Relaxed surfaces of Cu2CdSiTe4 (Pmn21)

Miller indices refer to the conventional cell with roughly a = 8.6 Å, b = 7.3 Å, c = 7.0 Å. A slab's termination, or an adsorbate's site, needn't be the most stable one. Unless it was free, the lattice is the bulk crystal's, which may come from another functional.

A (213) slab (12 Cd, 24 Cu, 12 Si and 48 Te atoms), relaxed in r2SCAN+rVV10 with the first 46 atoms held:
96
Lattice="13.2834 0 0 -2.5044 16.7658 0 0 0 28.6956" pbc="T T F"
Si 2.952 15.48 11.427
Te 3.754 0.588 11.513
Cu 4.836 2.904 11.469
Cd 4.132 7.214 11.479
Te 8.443 9.729 11.532
Cu 3.605 11.307 11.454
Te 7.731 14.307 11.609
Te 8.797 5.748 11.742
Te 9.671 1.628 11.87
Si 8.687 3.61 13.105
Cu 8.075 7.788 13.143
Cd 7.523 11.878 13.079
Cu 6.844 16.191 13.128
Te 0.345 2.203 13.207
Te -1.094 10.41 13.341
Te -1.858 14.98 13.332
Cu 2.086 0.315 13.433
Si 1.434 4.488 13.406
Cu 0.813 8.678 13.448
Te -0.269 6.362 13.493
Cd 0.109 12.987 13.459
Te 4.42 15.503 13.511
Te 6.213 3.315 13.588
Te 4.774 11.522 13.721
Te 5.648 7.402 13.849
Cd 6.005 0.886 15.058
Cu 5.325 5.199 15.108
Si 4.664 9.383 15.085
Cu 4.052 13.562 15.123
Te 9.606 7.977 15.186
Te 9.907 3.988 15.312
Te 8.167 16.184 15.32
Cd 11.874 1.995 15.438
Cu 11.347 6.089 15.413
Si 10.694 10.262 15.386
Cu 10.074 14.452 15.428
Te 2.901 4.511 15.491
Te 8.991 12.136 15.472
Te 2.19 9.088 15.567
Te 3.255 0.53 15.701
Te 1.625 13.176 15.829
Cd 1.982 6.66 17.037
Cu 2.533 2.57 17.102
Cu 1.302 10.973 17.087
Si 0.641 15.157 17.064
Te 5.583 13.751 17.166
Te 0.448 14.961 7.21
Te 12.039 3.868 8.972
Cu 2.136 14.969 9.017
Te 5.76 3.478 9.064
Te 5.826 7.462 9.137
Te 5.061 11.511 9.27
Cu 0.117 13.619 9.343
Cd -0.378 16.502 9.322
Te 4.497 15.719 9.395
Te 12.671 0.045 9.743
Te 11.022 12.741 9.657
Si 6.481 9.666 9.983
Cu 5.922 13.708 9.991
Cu 6.963 5.405 10.072
Cd 7.452 1.752 10.189
Cu 0.826 4.073 10.189
Cu 12.246 2.296 11.031
Si 10.216 14.665 11.066
Te 1.848 13.157 11.217
Cd 11.632 5.226 11.289
Te 2.156 9.171 11.314
Te 2.92 4.59 11.369
Cu 10.647 11.091 11.483
Te 6.735 5.11 17.281
Te 5.819 9.711 17.338
Te 7.604 1.043 17.383
Cd 7.858 7.727 17.438
Cu 8.691 3.348 17.478
Te -1.134 10.321 17.468
Te -1.835 15.184 17.501
Te -0.813 6.456 17.735
Cu 7.282 11.807 17.746
Si 6.945 15.966 17.658
Te 0.033 2.221 17.909
Cd 10.902 12.628 18.284
Si 11.892 4.145 18.477
Cu 10.975 8.357 18.545
Cu 5.441 0.828 18.596
Si 4.742 4.956 18.74
Cd 3.448 13.122 18.896
Te 3.932 2.727 19.303
Cu 4.213 9.305 19.326
Te 1.795 15.439 19.284
Te 3.393 6.871 19.513
Te 2.145 10.802 19.514
Te 9.851 3.961 19.681
Si 7.686 10.57 19.838
Te 8.601 12.86 19.776
Te 8.948 8.369 19.961
Te 5.612 10.523 21.087

A (103) slab (10 Cd, 20 Cu, 10 Si and 40 Te atoms), relaxed in r2SCAN+rVV10 with the first 28 atoms held:
80
Lattice="7.3102 0 0 0 26.6812 0 0 0 25.4372" pbc="T T F"
Si 4.927 9.215 10.869
Si 2.384 22.556 10.869
Te 5.152 0.27 11.058
Te 2.158 13.61 11.058
Cu 1.264 11.258 11.467
Cu 6.046 24.599 11.467
Te 1.124 2.465 11.71
Te 6.186 15.806 11.71
Cd 2.53 0.009 12.014
Cd 4.781 13.349 12.014
Te 4.824 4.33 12.473
Te 2.486 17.671 12.473
Cu 6.046 2.087 12.605
Cu 1.264 15.428 12.605
Te 1.124 6.324 12.764
Te 6.186 19.665 12.764
Si 2.384 4.151 13.129
Si 4.927 17.492 13.129
Te 5.152 8.546 13.319
Te 2.158 21.887 13.319
Cu 6.046 6.194 13.727
Cu 1.264 19.535 13.727
Te 1.124 10.741 13.97
Te 6.186 24.082 13.97
Cd 2.53 8.285 14.274
Cd 4.781 21.626 14.274
Te 4.824 12.607 14.733
Te 2.486 25.947 14.733
Te 1.018 13.033 7.071
Te 6.292 26.373 7.071
Te 2.666 1.452 7.741
Te 4.644 14.793 7.741
Te 6.269 3.389 8.3
Te 1.042 16.73 8.3
Cu 6.151 12.947 8.431
Cu 1.159 26.287 8.431
Te 2.147 5.446 8.473
Te 5.164 18.786 8.473
Si 5.006 1.267 8.644
Si 2.305 14.607 8.644
Cd 1.958 11.14 8.688
Cd 5.352 24.481 8.688
Cu 1.368 3.141 9.213
Cu 5.942 16.482 9.213
Te 6.12 7.628 9.339
Te 1.19 20.969 9.339
Cd 4.59 5.209 9.702
Cd 2.721 18.55 9.702
Cu 1.078 6.835 10.26
Cu 6.232 20.175 10.26
Te 2.409 9.129 10.391
Te 4.901 22.469 10.391
Te 6.15 11.43 10.485
Te 1.16 24.771 10.485
Cu 6.067 10.334 14.948
Cu 1.244 23.674 14.948
Te 6.113 1.228 15.042
Te 1.197 14.569 15.042
Cu 1.255 1.277 15.409
Cu 6.055 14.618 15.409
Si 2.412 12.342 15.505
Si 4.898 25.682 15.505
Te 2.128 3.589 15.646
Te 5.182 16.93 15.646
Cd 4.891 3.52 15.98
Cd 2.419 16.86 15.98
Te 6.012 5.979 16.298
Te 1.298 19.319 16.298
Cu 1.163 5.732 16.507
Cu 6.147 19.073 16.507
Te 2.438 7.754 17.065
Te 4.872 21.095 17.065
Te 5.902 9.78 17.416
Te 1.408 23.121 17.416
Cu 1.083 9.839 17.539
Cu 6.227 23.18 17.539
Te 2.495 11.841 17.899
Te 4.815 25.182 17.899
Si 4.891 7.522 18.163
Si 2.42 20.862 18.163

A (011) slab (6 Cd, 12 Cu, 6 Si and 24 Te atoms), relaxed in r2SCAN+rVV10 with the first 21 atoms held:
48
Lattice="8.5796 0 0 0 10.141 0 0 0 29.1217" pbc="T T F"
Te 0 0.846 11.798
Te 4.29 1.287 11.784
Te 4.29 5.44 12.257
Cu 2.129 6.787 12.368
Cu 6.451 6.787 12.368
Te 0 5.409 12.697
Cu 2.161 0.905 13.148
Cu 6.418 0.905 13.148
Te 2.29 8.657 14.11
Te 6.29 8.657 14.11
Cd 4.29 4.236 14.788
Si 0 4.121 14.879
Te 2 2.572 15.085
Te 6.579 2.572 15.085
Si 4.29 8.39 15.649
Cd 0 8.295 15.761
Te 0 5.718 16.865
Te 4.29 6.159 16.851
Te 4.29 0.171 17.323
Cu 2.129 1.518 17.434
Cu 6.451 1.518 17.434
Te 4.29 0.473 7.063
Te 0 0.259 7.664
Cu 2.204 1.478 8.061
Cu 6.375 1.478 8.061
Te 2.462 3.904 8.799
Te 6.118 3.904 8.799
Cd 4.29 9.588 9.579
Cd 0 2.667 9.669
Te 2.014 7.766 9.947
Te 6.566 7.766 9.947
Si 0 9.256 9.902
Si 4.29 3.498 10.537
Cu 1.289 5.272 10.513
Cu 7.291 5.272 10.513
Te 0 0.088 17.831
Cu 2.15 5.969 18.193
Cu 6.43 5.969 18.193
Te 2.297 3.496 19.126
Te 6.282 3.496 19.126
Cd 4.29 9.001 19.87
Si 0 8.922 20.06
Si 4.29 2.515 20.238
Cd 0 2.353 20.326
Te 1.993 7.38 20.273
Te 6.586 7.38 20.273
Te 4.29 0.888 21.943
Te 0 0.281 22.036

A (011) slab (8 Cd, 16 Cu, 8 Si and 32 Te atoms), relaxed in r2SCAN+rVV10 with the first 18 atoms held:
64
Lattice="8.5796 0 0 0 10.141 0 0 0 34.1883" pbc="T T F"
Cd 4.29 4.236 14.788
Si 0 4.121 14.879
Te 2 2.572 15.085
Te 6.579 2.572 15.085
Si 4.29 8.39 15.649
Cd 0 8.295 15.761
Te 0 5.718 16.865
Te 4.29 6.159 16.851
Te 4.29 0.171 17.323
Cu 2.129 1.518 17.434
Cu 6.451 1.518 17.434
Te 0 0.139 17.763
Cu 2.161 5.776 18.215
Cu 6.418 5.776 18.215
Te 2.29 3.387 19.176
Te 6.29 3.387 19.176
Si 0 8.992 19.945
Cd 4.29 9.108 19.855
Te 4.29 0.631 7.051
Te 0 0.353 7.665
Cu 2.193 1.594 8.068
Cu 6.387 1.594 8.068
Te 2.433 4.013 8.846
Te 6.146 4.013 8.846
Cd 4.29 9.574 9.49
Cd 0 2.742 9.709
Te 1.997 7.794 9.874
Te 6.583 7.794 9.874
Si 0 9.322 9.886
Si 4.29 3.494 10.507
Cu 1.268 5.266 10.685
Cu 7.311 5.266 10.685
Te 4.29 1.268 11.719
Te 0 0.897 11.8
Te 4.29 5.387 12.266
Cu 2.265 6.939 12.276
Cu 6.315 6.939 12.276
Te 0 5.68 12.85
Cu 2.175 0.954 13.115
Cu 6.405 0.954 13.115
Te 2.3 8.713 14.106
Te 6.279 8.713 14.106
Te 2 7.436 20.162
Te 6.58 7.436 20.162
Si 4.29 3.154 20.715
Cd 0 3.032 20.834
Te 0 0.443 21.947
Te 4.29 0.914 21.877
Te 4.29 5.014 22.442
Cu 2.104 6.37 22.511
Cu 6.476 6.37 22.511
Te 0 4.939 22.914
Cu 2.165 0.708 23.251
Cu 6.415 0.708 23.251
Te 2.3 8.37 24.186
Te 6.28 8.37 24.186
Cd 4.29 3.71 24.993
Si 0 3.633 25.143
Si 4.29 7.388 25.301
Te 1.993 2.089 25.354
Te 6.587 2.089 25.354
Cd 0 7.229 25.389
Te 4.29 5.775 27.024
Te 0 5.153 27.101

A (112) slab (8 Cd, 16 Cu, 8 Si and 32 Te atoms), relaxed in r2SCAN+rVV10 with the first 24 atoms held:
64
Lattice="11.2715 0 0 -1.7895 13.1624 0 0 0 25.8985" pbc="T T F"
Te 10.478 3.177 10.934
Cd 7.841 11.517 10.935
Cu 5.541 4.595 11.178
Te 6.141 9.3 11.164
Te 6.607 2.294 11.433
Cu 3.916 10.451 11.636
Te 2.269 8.47 11.748
Si 1.546 3.385 11.897
Te 2.252 0.984 12.32
Si -0.07 9.251 12.349
Cu 8.831 2.225 12.675
Te 9.619 7.317 12.766
Cu 7.206 8.081 13.133
Cd 4.906 1.135 13.336
Te 5.755 5.96 13.334
Te 7.87 13.05 13.301
Cd 3.1 6.812 13.907
Te 3.947 11.635 13.906
Te 1.4 4.596 14.135
Cu -0.989 13.053 14.149
Te 0.076 10.751 14.404
Cu 10.446 5.747 14.607
Te 8.8 3.766 14.719
Si 6.287 11.843 14.868
Te 5.759 2.032 7.334
Te 7.88 9.236 7.332
Te 1.26 0.578 7.747
Te 4.198 7.532 7.787
Te 0.194 6.939 8.106
Cd 3.128 2.336 8.518
Cu 9.975 8.857 8.651
Te 6.982 12.995 8.685
Cd 3.257 9.806 8.823
Cu 5.32 3.92 8.893
Si 6.452 8.03 8.891
Cu 10.704 1.382 9.217
Si 6.553 0.758 9.345
Te 7.184 5.665 9.395
Cu 2.265 7.178 9.521
Te 2.929 12.216 9.988
Cu 0.386 13.04 10.003
Cd 9.971 6.002 10.185
Te 3.07 4.674 10.286
Te -0.764 10.673 10.375
Te 7.106 9.456 15.287
Si 6.446 4.633 15.401
Te 4.791 2.709 15.709
Cu 2.267 10.886 15.706
Te 1.275 1.371 16.304
Cd 9.774 1.61 16.267
Cu 2.645 4.115 16.296
Cu 8.605 5.788 16.266
Te 3.024 8.374 16.285
Cu 5.452 7.98 16.432
Cd 9.786 9.486 16.36
Cu 5.607 0.665 16.851
Si 1.843 6.252 17.069
Te -0.624 6.886 17.192
Te 6.155 12.928 17.161
Te 6.466 5.964 17.522
Si 0.013 12.525 17.673
Te 2.398 12.093 17.971
Te 9.633 11.129 18.688
Te 2.716 4.776 18.754

A (102) slab (8 Cd, 16 Cu, 8 Si and 32 Te atoms), relaxed in r2SCAN+rVV10 with the first 24 atoms held:
64
Lattice="7.3102 0 0 0 18.5429 0 0 0 27.2462" pbc="T T F"
Te 5.152 8.327 11.795
Cu 6.046 5.943 11.914
Cu 1.264 15.245 11.926
Te 2.486 17.487 12.068
Te 6.186 0.888 12.6
Cd 2.53 7.952 12.711
Te 1.124 10.427 12.71
Si 4.927 17.229 12.698
Te 2.158 3.025 13.421
Cu 1.264 0.641 13.54
Cu 6.046 9.943 13.552
Te 4.824 12.185 13.694
Te 1.124 14.129 14.226
Cd 4.781 2.65 14.337
Te 6.186 5.125 14.336
Si 2.384 11.927 14.324
Te 5.152 16.267 15.047
Cu 1.264 4.641 15.178
Cu 6.046 13.883 15.166
Te 2.486 6.883 15.32
Si 4.927 6.625 15.95
Te 6.186 8.827 15.852
Cd 2.53 15.891 15.964
Te 1.124 18.366 15.962
Te 4.827 14.922 7.162
Te 6.318 8.097 7.74
Te 1.119 16.836 7.697
Te 5.177 0.431 8.216
Si 2.734 15.091 8.289
Te 2.695 9.75 8.533
Cu 6.031 16.631 8.676
Cd 5.282 6.066 9.103
Cu 1.183 7.869 9.086
Te 1.143 2.502 9.325
Te 6.285 11.629 9.288
Cd 2.73 0.081 9.417
Si 5.013 9.492 9.455
Cu 6.171 1.643 10.16
Cu 1.311 11.082 10.212
Te 2.187 13.611 10.223
Te 4.861 3.921 10.62
Si 2.323 3.889 11.025
Te 1.156 6.175 10.982
Cd 4.854 13.271 11.043
Te 6.201 15.759 11.097
Te 2.066 10.902 16.658
Te 4.851 1.452 16.867
Cu 6.132 17.743 16.915
Cu 1.218 8.425 17.014
Cd 4.798 10.905 17.117
Te 1.23 3.54 17.508
Si 2.432 1.232 17.66
Cu 6.046 3.435 17.706
Te 6.052 13.262 17.666
Cu 1.22 12.955 17.828
Te 5.115 5.687 18.309
Te 2.448 14.928 18.642
Cd 2.204 5.912 18.665
Cu 6.978 7.256 18.703
Te 5.92 16.925 19.294
Cu 1.115 16.975 19.322
Te 1.607 8.396 19.598
Si 4.911 14.579 19.674
Te 2.491 0.398 19.958
